Relaxed structures: P42/mnm IrO2(110) on P6322 SrTa4O11(10-12)

5 cells of IrO2(110) on 1 of SrTa4O11(10-12), with [1-10] along [1-210]; the film is strained by +3.9% and −1.2% in the plane and −1.0% along its normal. The learned potential PET-MAD placed the film on the substrate, for up to three pairs of terminations. DFT then relaxed up to 6 Å on each side of the interface, with the rest of the substrate held and the rest of the film rigid, and the same atoms of each slab alone.

The interface (40 Ir, 190 O, 10 Sr and 40 Ta atoms), relaxed in r2SCAN+rVV10:
280
Lattice="6.2434 0 0 0 16.4144 0 0 0 46.08" pbc="T T F"
O 3.482 1.714 7.058
O 1.026 11.884 7.113
O 2.35 9.581 7.221
O 5.71 9.683 7.234
O 0.555 1.554 7.289
O 1.609 6.617 7.32
O 2.356 3.906 7.518
O 2.034 14.909 7.53
Ta 4.047 9.014 7.714
Ta 5.022 1.003 7.754
O 4.24 7.158 7.804
Sr 6.183 13.763 7.938
Ta 2.902 5.622 8.052
O 4.693 15.639 8.053
Ta 0.978 10.565 8.287
Ta 1.986 2.207 8.419
O 4.737 4.763 8.75
O 3.967 13.288 9.079
Ta 2.901 14.948 9.09
Sr 0.042 6.831 9.244
O 2.402 0.547 9.332
O 4.027 9.75 9.337
O 5.01 1.682 9.399
O 5.996 11.711 9.488
O 0.756 3.154 9.628
O 2.2 11.392 9.668
O 2.201 5.761 9.771
O 1.383 14.052 9.911
O 0.549 9.144 10.012
O 3.091 3.079 10.073
Ta 5.052 3.549 10.176
Ta 4.128 11.635 10.17
O 0.003 4.901 11.037
O 3.662 15.1 11.141
Ta 1.977 4.393 11.235
Ta 1.064 12.634 11.223
O 4.727 10.386 11.548
O 3.905 4.783 11.618
O 5.607 7.359 11.635
O 3.093 12.424 11.643
O 5.456 13.042 11.6
O 5.216 2.353 11.745
Sr 3.141 0.949 11.883
Ta 0.026 9.227 11.882
O 0.961 10.96 12.164
O 1.578 2.975 12.417
O 1.582 5.728 12.665
Ta 5.356 5.728 12.665
O 1.539 13.935 12.665
Ta 4.009 13.935 12.665
O 1.578 8.481 12.913
O 0.961 0.496 13.166
Ta 0 2.218 13.343
Sr 3.122 10.425 13.343
O 5.626 4.071 13.669
O 3.891 6.606 13.668
O 5.283 9.186 13.718
O 5.474 14.813 13.668
O 3.122 15.444 13.739
O 4.665 1.2 13.971
Ta 2.004 7.003 14.121
Ta 1.117 15.21 14.121
O 3.739 12.722 14.175
O 0 6.594 14.303
O 3.122 8.424 15.095
O 0.617 2.296 15.222
Ta 5.126 8.015 15.277
Ta 4.239 16.222 15.277
O 1.544 13.818 15.427
O 2.352 0.205 15.73
O 2.161 5.832 15.681
O 0.77 8.412 15.73
O 2.504 10.947 15.729
O 0 15.989 15.658
Sr 0 4.593 16.055
Ta 3.122 12.8 16.055
O 4.082 14.522 16.232
O 4.7 6.537 16.485
Ta 0.887 1.083 16.733
O 4.661 1.083 16.733
Ta 2.235 9.29 16.733
O 4.704 9.29 16.733
O 4.7 12.043 16.981
O 4.082 4.058 17.234
Ta 3.122 5.78 17.411
Sr 0 13.988 17.411
O 2.352 1.961 17.736
O 2.504 7.633 17.736
O 0.77 10.168 17.736
O 0 2.592 17.807
O 2.161 12.748 17.785
O 1.544 4.763 18.039
Ta 4.239 2.358 18.189
Ta 5.126 10.565 18.189
O 0.617 16.284 18.243
O 3.122 10.156 18.37
O 0 11.986 19.163
Ta 1.117 3.37 19.345
O 3.739 5.859 19.29
Ta 2.004 11.577 19.345
O 4.665 0.965 19.495
O 3.122 3.136 19.726
O 5.283 9.395 19.748
O 5.474 3.767 19.798
O 3.891 11.974 19.798
O 5.626 14.51 19.797
Sr 3.122 8.155 20.123
Ta 0 16.362 20.123
O 0.961 1.67 20.299
O 1.578 10.099 20.553
O 1.539 4.645 20.801
Ta 4.009 4.645 20.801
O 1.582 12.852 20.801
Ta 5.356 12.852 20.801
O 1.578 15.606 21.049
O 0.815 7.572 21.197
Sr 3.121 1.242 21.515
Ta 0.047 9.363 21.559
O 3.124 6.215 21.732
O 3.917 13.78 21.829
O 5.267 16.37 21.818
O 5.663 11.238 21.868
O 5.397 5.58 21.963
Ta 1.044 5.912 22.183
O 4.65 8.442 22.242
Ta 1.988 14.136 22.219
O 3.561 3.596 22.326
O 0.013 13.778 22.416
O 3.007 15.596 23.164
Ta 4.097 6.902 23.331
O 0.98 9.434 23.27
Ta 5.017 15.17 23.323
O 2.029 7.032 23.501
O 1.274 4.538 23.61
O 2.353 1.783 23.846
O 2.217 13.012 23.841
O 0.586 15.649 23.948
O 5.963 6.952 24.118
Sr 0.199 11.71 24.296
Ta 2.822 3.637 24.376
O 3.841 5.334 24.433
O 4.894 13.762 24.619
O 4.412 0.164 24.674
O 3.421 8.189 24.748
Ta 2.044 0.153 24.818
O 4.607 2.895 24.767
Ta 1.185 8.127 24.924
O 3.993 11.314 24.934
O 5.83 9.23 25.333
O 0.459 1.242 25.532
Ta 3.236 13.185 25.506
Sr 6.066 4.917 25.601
Ta 4.02 9.672 25.729
O 2.618 14.885 25.663
Ta 4.978 1.443 25.923
O 2.127 3.564 26.166
O 1.43 6.872 26.344
O 2.071 9.594 26.335
O 1.747 12.578 26.521
O 2.586 0.674 26.595
O 4.655 13.086 27.242
O 5.005 3.17 27.312
O 4.866 6.541 27.324
O 5.033 0.005 27.37
O 4.734 9.834 27.471
Ir 1.875 3.32 28.331
O 0.605 4.919 28.294
O 0.65 14.755 28.31
Ir 1.934 0.078 28.41
O 0.754 1.662 28.403
O 2.962 4.97 28.404
Ir 1.735 6.593 28.356
Ir 1.745 9.814 28.421
Ir 1.754 13.08 28.439
Ir 4.894 4.92 28.484
Ir 4.861 8.139 28.538
O 0.553 8.197 28.46
O 2.917 8.18 28.496
O 0.545 11.46 28.47
Ir 4.836 11.502 28.544
Ir 4.938 14.746 28.459
O 2.999 14.773 28.468
Ir 5.032 1.624 28.589
O 2.904 11.45 28.568
O 3.083 1.694 28.713
O 4.913 13.143 29.644
O 4.969 3.294 29.683
O 4.907 6.519 29.665
O 4.896 9.831 29.709
O 5.005 16.354 29.693
O 1.75 3.287 30.338
O 1.773 6.537 30.357
O 1.709 9.838 30.391
O 1.742 13.144 30.409
O 1.716 16.373 30.382
Ir 1.77 1.625 31.554
O 3.721 1.621 31.587
O 6.067 1.625 31.598
Ir 4.894 3.268 31.601
Ir 1.763 4.908 31.554
O 3.71 4.902 31.581
O 6.062 4.91 31.602
Ir 4.883 6.543 31.6
Ir 1.756 8.187 31.564
O 3.706 8.189 31.587
O 6.054 8.188 31.603
Ir 4.881 9.833 31.61
Ir 1.751 11.48 31.576
O 3.703 11.477 31.586
O 6.049 11.478 31.608
Ir 4.881 13.12 31.591
Ir 1.757 14.76 31.582
O 3.708 14.763 31.584
O 6.058 14.751 31.62
Ir 4.895 16.39 31.606
O 1.761 3.268 32.758
O 1.761 6.551 32.758
O 1.761 9.834 32.758
O 1.761 13.117 32.758
O 1.761 16.399 32.758
O 4.881 3.269 33.534
O 4.881 6.552 33.534
O 4.881 9.835 33.534
O 4.881 13.117 33.534
O 4.881 16.4 33.534
O 0.583 1.628 34.73
O 2.935 1.629 34.726
Ir 4.881 1.627 34.721
Ir 1.758 3.271 34.722
O 0.583 4.911 34.73
O 2.935 4.911 34.726
Ir 4.881 4.91 34.721
Ir 1.758 6.553 34.722
O 0.583 8.194 34.73
O 2.935 8.194 34.726
Ir 4.881 8.193 34.721
Ir 1.758 9.836 34.722
O 0.583 11.476 34.73
O 2.935 11.477 34.726
Ir 4.881 11.476 34.721
Ir 1.758 13.119 34.722
O 0.583 14.759 34.73
O 2.935 14.76 34.726
Ir 4.881 14.758 34.721
Ir 1.758 16.402 34.722
O 4.872 3.269 35.888
O 4.872 6.552 35.888
O 4.872 9.835 35.888
O 4.872 13.117 35.888
O 4.872 16.4 35.888
O 1.761 3.272 36.66
O 1.761 6.554 36.66
O 1.761 9.837 36.66
O 1.761 13.12 36.66
O 1.761 16.403 36.66
Ir 4.88 3.271 37.802
Ir 4.88 6.554 37.802
Ir 4.88 9.837 37.802
Ir 4.88 13.12 37.802
Ir 4.88 16.403 37.802
Ir 1.759 1.63 37.885
O 3.713 1.629 37.923
O 6.047 1.63 37.912
Ir 1.759 4.913 37.885
O 3.713 4.911 37.923
O 6.047 4.912 37.912
Ir 1.759 8.196 37.885
O 3.713 8.194 37.923
O 6.047 8.195 37.912
Ir 1.759 11.479 37.885
O 3.713 11.477 37.923
O 6.047 11.478 37.912
Ir 1.759 14.762 37.885
O 3.713 14.76 37.923
O 6.047 14.761 37.912
O 1.747 3.272 39.001
O 1.747 6.554 39.001
O 1.747 9.837 39.001
O 1.747 13.12 39.001
O 1.747 16.403 39.001

The slab of P6322 SrTa4O11(10-12) alone (110 O, 10 Sr and 40 Ta atoms), relaxed in r2SCAN+rVV10:
160
Lattice="6.2434 0 0 0 16.4144 0 0 0 33.6" pbc="T T F"
O 3.482 1.714 7.124
O 1.026 11.884 7.179
O 2.35 9.581 7.287
O 5.71 9.683 7.301
O 0.555 1.554 7.355
O 1.609 6.617 7.386
O 2.356 3.906 7.585
O 2.034 14.909 7.596
Ta 5.022 1.003 7.82
Ta 4.047 9.014 7.78
O 4.24 7.158 7.87
Sr 6.183 13.763 8.004
Ta 2.902 5.622 8.118
O 4.693 15.639 8.119
Ta 0.978 10.565 8.353
Ta 1.986 2.207 8.485
O 4.737 4.763 8.816
O 3.967 13.288 9.145
Ta 2.901 14.948 9.156
Sr 0.042 6.831 9.31
O 2.402 0.547 9.398
O 4.027 9.75 9.403
O 5.01 1.682 9.465
O 5.996 11.711 9.554
O 0.756 3.154 9.694
O 2.2 11.392 9.734
O 2.201 5.761 9.837
O 1.383 14.052 9.977
O 3.091 3.079 10.139
O 0.549 9.144 10.078
Ta 5.052 3.549 10.242
Ta 4.128 11.635 10.236
O 0.003 4.901 11.103
O 3.662 15.1 11.207
Ta 1.977 4.393 11.301
Ta 1.064 12.634 11.29
O 4.727 10.386 11.614
O 3.905 4.783 11.684
O 5.607 7.359 11.701
O 3.093 12.424 11.709
O 5.456 13.042 11.666
O 5.216 2.353 11.812
Sr 3.141 0.949 11.949
Ta 0.026 9.227 11.948
O 0.961 10.96 12.23
O 1.578 2.975 12.483
O 1.582 5.728 12.731
Ta 5.356 5.728 12.731
O 1.539 13.935 12.731
Ta 4.009 13.935 12.731
O 1.578 8.481 12.979
O 0.961 0.496 13.232
Ta 0 2.218 13.409
Sr 3.122 10.425 13.409
O 5.626 4.071 13.735
O 3.891 6.606 13.734
O 5.474 14.813 13.734
O 5.283 9.186 13.784
O 3.122 15.444 13.806
O 4.665 1.2 14.037
Ta 2.004 7.003 14.187
O 3.739 12.722 14.242
Ta 1.117 15.21 14.187
O 0 6.594 14.369
O 3.122 8.424 15.162
O 0.617 2.296 15.289
Ta 5.126 8.015 15.343
Ta 4.239 16.222 15.343
O 1.544 13.818 15.493
O 2.161 5.832 15.746
O 0 15.989 15.725
O 2.352 0.205 15.796
O 0.77 8.412 15.796
O 2.504 10.947 15.795
Sr 0 4.593 16.121
Ta 3.122 12.8 16.121
O 4.082 14.522 16.298
O 4.7 6.537 16.551
Ta 0.887 1.083 16.799
O 4.661 1.083 16.799
Ta 2.235 9.29 16.799
O 4.704 9.29 16.799
O 4.7 12.043 17.047
O 4.082 4.058 17.3
Ta 3.122 5.78 17.477
Sr 0 13.988 17.477
O 2.352 1.961 17.802
O 2.504 7.633 17.802
O 0.77 10.168 17.802
O 0 2.592 17.873
O 2.161 12.748 17.851
O 1.544 4.763 18.105
Ta 4.239 2.358 18.255
Ta 5.126 10.565 18.255
O 0.617 16.284 18.309
O 3.122 10.156 18.436
O 0 11.986 19.229
Ta 1.117 3.37 19.411
O 3.739 5.859 19.356
Ta 2.004 11.577 19.411
O 4.665 0.965 19.561
O 3.122 3.136 19.792
O 5.283 9.395 19.814
O 5.474 3.767 19.864
O 3.891 11.974 19.864
O 5.626 14.51 19.863
Sr 3.122 8.155 20.189
Ta 0 16.362 20.189
O 0.961 1.67 20.365
O 1.578 10.099 20.619
O 1.539 4.645 20.867
Ta 4.009 4.645 20.867
O 1.582 12.852 20.867
Ta 5.356 12.852 20.867
O 1.578 15.606 21.115
O 0.99 7.628 21.398
Sr 3.149 1.221 21.644
Ta 0.032 9.353 21.642
O 5.217 16.222 21.79
O 5.452 5.553 21.936
O 3.095 6.156 21.892
O 5.6 11.216 21.899
O 3.911 13.809 21.921
O 4.74 8.186 21.986
Ta 1.068 5.95 22.328
Ta 1.974 14.196 22.301
O 3.666 3.49 22.397
O 0.006 13.662 22.503
Ta 4.143 6.937 23.354
Ta 5.057 15.032 23.354
O 0.56 9.431 23.518
O 3.096 15.521 23.453
O 1.391 4.517 23.62
O 2.223 12.82 23.764
O 2.21 7.182 23.856
O 0.774 15.412 23.867
O 6.021 6.845 24.033
O 5.035 0.49 24.125
O 2.416 1.621 24.202
O 4.038 8.824 24.188
Sr 0.064 11.749 24.273
Ta 2.912 3.627 24.448
O 3.969 5.296 24.464
O 4.747 13.836 24.798
Ta 2.004 16.361 25.104
Ta 0.991 7.998 25.249
O 4.7 2.925 25.45
Ta 2.922 12.948 25.48
Sr 6.188 4.806 25.611
O 4.267 11.405 25.676
Ta 5.036 1.149 25.776
Ta 4.059 9.551 25.813
O 2.045 3.666 26.01
O 2.334 14.654 26.002
O 0.567 0.579 26.226
O 1.642 11.935 26.211
O 5.71 8.854 26.295
O 2.361 8.973 26.298
O 3.494 0.417 26.449
O 1.048 6.671 26.414

The strained slab of P42/mnm IrO2(110) alone (40 Ir and 80 O atoms), relaxed in r2SCAN+rVV10:
120
Lattice="6.2434 0 0 0 16.4144 0 0 0 25.6" pbc="T T F"
O 4.887 3.27 6.945
O 4.887 6.553 6.945
O 4.887 9.836 6.945
O 4.887 13.119 6.944
O 4.888 16.402 6.944
O 0.594 1.628 8.078
O 2.941 1.628 8.079
Ir 4.889 1.629 8.081
O 0.594 4.911 8.078
O 2.941 4.911 8.079
Ir 4.889 4.912 8.081
O 0.594 8.194 8.078
O 2.941 8.194 8.079
Ir 4.889 8.195 8.081
O 0.594 11.477 8.078
O 2.941 11.477 8.079
Ir 4.889 11.478 8.081
O 0.594 14.76 8.078
O 2.941 14.759 8.079
Ir 4.889 14.76 8.081
Ir 1.767 3.27 8.164
Ir 1.768 6.553 8.164
Ir 1.767 9.835 8.164
Ir 1.767 13.118 8.164
Ir 1.768 16.401 8.164
O 4.888 3.27 9.278
O 4.889 6.553 9.278
O 4.888 9.836 9.278
O 4.889 13.119 9.278
O 4.889 16.402 9.278
O 1.763 3.269 10.07
O 1.763 6.552 10.07
O 1.763 9.835 10.07
O 1.763 13.118 10.07
O 1.763 16.401 10.07
Ir 1.766 1.628 11.239
O 3.714 1.627 11.225
O 6.062 1.628 11.226
Ir 4.888 3.269 11.222
Ir 1.766 4.91 11.239
O 3.714 4.91 11.225
O 6.061 4.91 11.226
Ir 4.888 6.552 11.222
Ir 1.766 8.193 11.239
O 3.714 8.193 11.225
O 6.061 8.194 11.226
Ir 4.888 9.835 11.222
Ir 1.766 11.476 11.239
O 3.714 11.476 11.225
O 6.061 11.476 11.226
Ir 4.888 13.118 11.222
Ir 1.766 14.759 11.239
O 3.714 14.759 11.225
O 6.062 14.759 11.226
Ir 4.888 16.401 11.222
O 1.768 3.269 12.412
O 1.768 6.552 12.412
O 1.768 9.835 12.412
O 1.768 13.118 12.412
O 1.768 16.401 12.412
O 4.888 3.27 13.188
O 4.888 6.553 13.188
O 4.888 9.836 13.188
O 4.888 13.118 13.188
O 4.888 16.401 13.188
O 0.589 1.629 14.384
O 2.942 1.63 14.38
Ir 4.887 1.628 14.375
Ir 1.765 3.272 14.376
O 0.589 4.912 14.384
O 2.942 4.912 14.38
Ir 4.887 4.911 14.375
Ir 1.765 6.554 14.376
O 0.589 8.194 14.384
O 2.942 8.195 14.38
Ir 4.887 8.194 14.375
Ir 1.765 9.837 14.376
O 0.589 11.477 14.384
O 2.942 11.478 14.38
Ir 4.887 11.477 14.375
Ir 1.765 13.12 14.376
O 0.589 14.76 14.384
O 2.942 14.761 14.38
Ir 4.887 14.759 14.375
Ir 1.765 16.403 14.376
O 4.879 3.27 15.541
O 4.879 6.553 15.541
O 4.879 9.836 15.541
O 4.879 13.118 15.541
O 4.879 16.401 15.541
O 1.767 3.273 16.314
O 1.767 6.555 16.314
O 1.767 9.838 16.314
O 1.767 13.121 16.314
O 1.767 16.404 16.314
Ir 1.765 1.631 17.538
Ir 4.886 3.272 17.456
Ir 1.765 4.914 17.538
Ir 4.886 6.555 17.456
Ir 1.765 8.197 17.538
Ir 4.886 9.838 17.456
Ir 1.765 11.48 17.538
Ir 4.886 13.121 17.456
Ir 1.765 14.763 17.538
Ir 4.886 16.404 17.456
O 3.72 1.63 17.577
O 6.053 1.631 17.566
O 3.72 4.912 17.577
O 6.053 4.913 17.566
O 3.72 8.195 17.577
O 6.053 8.196 17.566
O 3.72 11.478 17.577
O 6.053 11.479 17.566
O 3.72 14.761 17.577
O 6.053 14.762 17.566
O 1.753 3.272 18.655
O 1.753 6.555 18.655
O 1.753 9.838 18.655
O 1.753 13.121 18.655
O 1.753 16.404 18.655

The interface (40 Ir, 190 O, 10 Sr and 40 Ta atoms), relaxed in r2SCAN+rVV10:
280
Lattice="6.2434 0 0 0 16.4144 0 0 0 48" pbc="T T F"
O 3.864 9.613 7.164
O 3.58 1.838 8.575
O 0.733 11.41 8.552
O 0.611 1.587 8.709
O 3.609 6.906 8.794
Ta 3.953 9.03 8.778
O 2.278 4.043 8.852
O 2.083 14.933 9.005
Ta 5.105 0.985 9.209
O 5.861 8.655 9.171
Sr 0.058 13.535 9.265
O 4.805 15.632 9.416
O 2.187 9.122 9.554
Ta 3.28 5.357 9.675
Ta 2.048 2.199 9.841
Ta 0.67 10.238 9.897
O 4.473 10.561 9.926
O 5.008 4.799 10.159
O 4.048 13.358 10.524
Ta 2.95 14.908 10.579
O 2.447 0.639 10.779
Sr 0.156 6.996 10.769
O 5.133 1.622 10.884
O 0.847 3.15 11.137
O 2.233 11.294 11.141
O 2.248 5.792 11.183
O 6.156 11.804 11.155
O 3.209 3.252 11.314
O 1.429 14.084 11.367
Ta 4.108 11.622 11.507
Ta 5.164 3.454 11.704
O 0.549 9.102 11.688
O 0.023 4.877 12.518
Ta 1.077 12.605 12.636
O 3.678 15.149 12.605
Ta 2.001 4.426 12.726
O 4.603 10.231 12.827
O 3.91 4.752 13.095
O 5.609 7.312 13.145
O 3.087 12.451 13.081
O 5.162 2.345 13.22
O 5.481 13.072 13.182
Sr 3.109 0.87 13.422
Ta 6.234 9.302 13.444
O 0.961 10.96 13.652
O 1.578 2.975 13.905
O 1.582 5.728 14.153
Ta 5.356 5.728 14.153
O 1.539 13.935 14.153
Ta 4.009 13.935 14.153
O 1.578 8.481 14.401
O 0.961 0.496 14.655
Ta 0 2.218 14.831
Sr 3.122 10.425 14.831
O 5.626 4.071 15.157
O 3.891 6.606 15.156
O 5.283 9.186 15.206
O 5.474 14.813 15.156
O 3.122 15.444 15.228
O 4.665 1.2 15.459
Ta 2.004 7.003 15.609
Ta 1.117 15.21 15.609
O 3.739 12.722 15.664
O 0 6.594 15.791
O 3.122 8.424 16.584
O 0.617 2.296 16.711
Ta 5.126 8.015 16.765
Ta 4.239 16.222 16.765
O 1.544 13.818 16.915
O 0 15.989 17.147
O 2.352 0.205 17.218
O 2.161 5.832 17.169
O 0.77 8.412 17.218
O 2.504 10.947 17.217
Sr 0 4.593 17.543
Ta 3.122 12.8 17.543
O 4.082 14.522 17.72
O 4.7 6.537 17.973
Ta 0.887 1.083 18.221
O 4.661 1.083 18.221
Ta 2.235 9.29 18.221
O 4.704 9.29 18.221
O 4.7 12.043 18.469
O 4.082 4.058 18.722
Ta 3.122 5.78 18.899
Sr 0 13.988 18.899
O 2.352 1.961 19.224
O 2.504 7.633 19.225
O 0.77 10.168 19.224
O 0 2.592 19.295
O 2.161 12.748 19.273
O 1.544 4.763 19.527
Ta 4.239 2.358 19.677
Ta 5.126 10.565 19.677
O 0.617 16.284 19.731
O 3.122 10.156 19.858
O 0 11.986 20.651
Ta 1.117 3.37 20.833
O 3.739 5.859 20.778
Ta 2.004 11.577 20.833
O 4.665 0.965 20.983
O 3.122 3.136 21.214
O 5.283 9.395 21.236
O 5.474 3.767 21.286
O 3.891 11.974 21.286
O 5.626 14.51 21.285
Sr 3.122 8.155 21.611
Ta 0 16.362 21.611
O 0.961 1.67 21.787
O 1.578 10.099 22.041
O 1.539 4.645 22.289
Ta 4.009 4.645 22.289
O 1.582 12.852 22.289
Ta 5.356 12.852 22.289
O 1.578 15.606 22.537
O 0.951 7.625 22.612
Sr 3.117 1.266 23.021
Ta 0.081 9.342 23.023
O 5.461 5.609 23.2
O 3.133 6.185 23.292
O 5.622 11.235 23.274
O 3.859 13.735 23.418
O 5.23 16.284 23.388
O 4.698 8.455 23.628
Ta 1.128 6.017 23.668
O 3.716 3.479 23.778
Ta 1.949 14.167 23.756
O 6.213 13.71 23.96
Ta 4.388 6.877 24.709
O 0.897 9.527 24.736
Ta 5.085 15.125 24.891
O 3.023 15.477 24.892
O 1.54 4.583 25.002
O 0.089 6.816 25.06
O 2.597 7.569 25.152
O 0.694 15.538 25.421
O 2.507 1.742 25.498
O 1.948 13.019 25.531
Sr 6.07 11.639 25.609
O 4.208 5.21 25.689
Ta 3.037 3.749 25.838
O 3.641 10.026 26.275
O 4.663 13.572 26.259
O 4.524 16.328 26.397
Ta 2.161 0.204 26.509
O 4.909 2.9 26.47
Ta 1.805 8.733 26.505
O 4.68 7.487 26.66
Sr 0.16 5.218 26.962
O 0.235 9.867 27.125
Ta 2.976 13.34 27.062
O 0.612 0.854 27.255
O 1.176 7.337 27.382
Ta 5.008 1.411 27.48
O 2.423 4.13 27.525
Ta 4.747 9.078 27.478
O 2.485 14.969 27.901
O 3.107 1.272 28.106
O 2.715 11.976 28.229
O 2.895 8.865 28.299
O 5.663 11.745 29.093
O 5.65 14.997 29.107
O 5.637 1.901 29.204
O 5.607 5.158 29.186
O 5.574 8.445 29.18
O 1.393 0.204 30.188
Ir 2.599 1.807 30.18
O 1.384 3.487 30.193
Ir 2.549 5.119 30.227
O 1.373 6.805 30.197
Ir 2.567 8.475 30.228
O 1.387 10.107 30.225
Ir 2.562 11.746 30.243
O 1.375 13.369 30.194
Ir 5.682 13.366 30.248
Ir 2.554 14.996 30.207
Ir 5.694 0.171 30.313
O 3.74 3.496 30.258
Ir 5.68 3.549 30.343
O 3.72 6.801 30.254
Ir 5.664 6.794 30.32
Ir 5.685 10.137 30.303
O 3.74 13.373 30.27
O 3.756 0.181 30.351
O 3.741 10.127 30.369
O 5.701 1.865 31.482
O 5.702 5.169 31.485
O 5.688 8.458 31.472
O 5.705 11.751 31.452
O 5.706 14.978 31.455
O 2.491 1.885 32.154
O 2.52 5.166 32.165
O 2.487 8.427 32.201
O 2.503 11.717 32.199
O 2.522 14.999 32.162
O 0.586 0.232 33.393
Ir 2.53 0.237 33.355
O 4.479 0.233 33.375
Ir 5.656 1.873 33.395
O 0.582 3.517 33.401
Ir 2.527 3.511 33.357
O 4.478 3.514 33.374
Ir 5.653 5.16 33.403
O 0.58 6.804 33.406
Ir 2.526 6.808 33.371
O 4.476 6.805 33.378
Ir 5.653 8.446 33.393
O 0.582 10.083 33.402
Ir 2.526 10.077 33.376
O 4.477 10.085 33.382
Ir 5.655 11.727 33.387
O 0.585 13.365 33.398
Ir 2.53 13.359 33.368
O 4.478 13.364 33.373
Ir 5.656 15.006 33.389
O 2.529 1.874 34.555
O 2.529 5.157 34.555
O 2.529 8.44 34.555
O 2.529 11.723 34.555
O 2.529 15.005 34.555
O 5.649 1.875 35.33
O 5.649 5.158 35.33
O 5.649 8.441 35.33
O 5.649 11.723 35.33
O 5.649 15.006 35.33
O 1.35 0.234 36.526
O 3.703 0.234 36.523
Ir 5.649 0.233 36.518
Ir 2.526 1.877 36.519
O 1.35 3.517 36.526
O 3.703 3.517 36.523
Ir 5.649 3.516 36.518
Ir 2.526 5.16 36.519
O 1.35 6.799 36.526
O 3.703 6.8 36.523
Ir 5.649 6.799 36.518
Ir 2.526 8.442 36.519
O 1.35 10.082 36.526
O 3.703 10.083 36.523
Ir 5.649 10.082 36.518
Ir 2.526 11.725 36.519
O 1.35 13.365 36.526
O 3.703 13.366 36.523
Ir 5.649 13.364 36.518
Ir 2.526 15.008 36.519
O 5.64 1.875 37.684
O 5.64 5.158 37.684
O 5.64 8.441 37.684
O 5.64 11.723 37.684
O 5.64 15.006 37.684
O 2.528 1.878 38.456
O 2.528 5.16 38.456
O 2.528 8.443 38.456
O 2.528 11.726 38.456
O 2.528 15.009 38.456
Ir 5.648 1.877 39.599
Ir 5.648 5.16 39.599
Ir 5.648 8.443 39.599
Ir 5.648 11.726 39.599
Ir 5.648 15.009 39.599
O 0.571 0.236 39.709
Ir 2.526 0.236 39.681
O 4.481 0.234 39.72
O 0.571 3.518 39.709
Ir 2.526 3.519 39.681
O 4.481 3.517 39.72
O 0.571 6.801 39.709
Ir 2.526 6.802 39.681
O 4.481 6.8 39.72
O 0.571 10.084 39.709
Ir 2.526 10.085 39.681
O 4.481 10.083 39.72
O 0.571 13.367 39.709
Ir 2.526 13.368 39.681
O 4.481 13.366 39.72
O 2.515 1.877 40.797
O 2.515 5.16 40.797
O 2.515 8.443 40.797
O 2.515 11.726 40.797
O 2.515 15.009 40.797
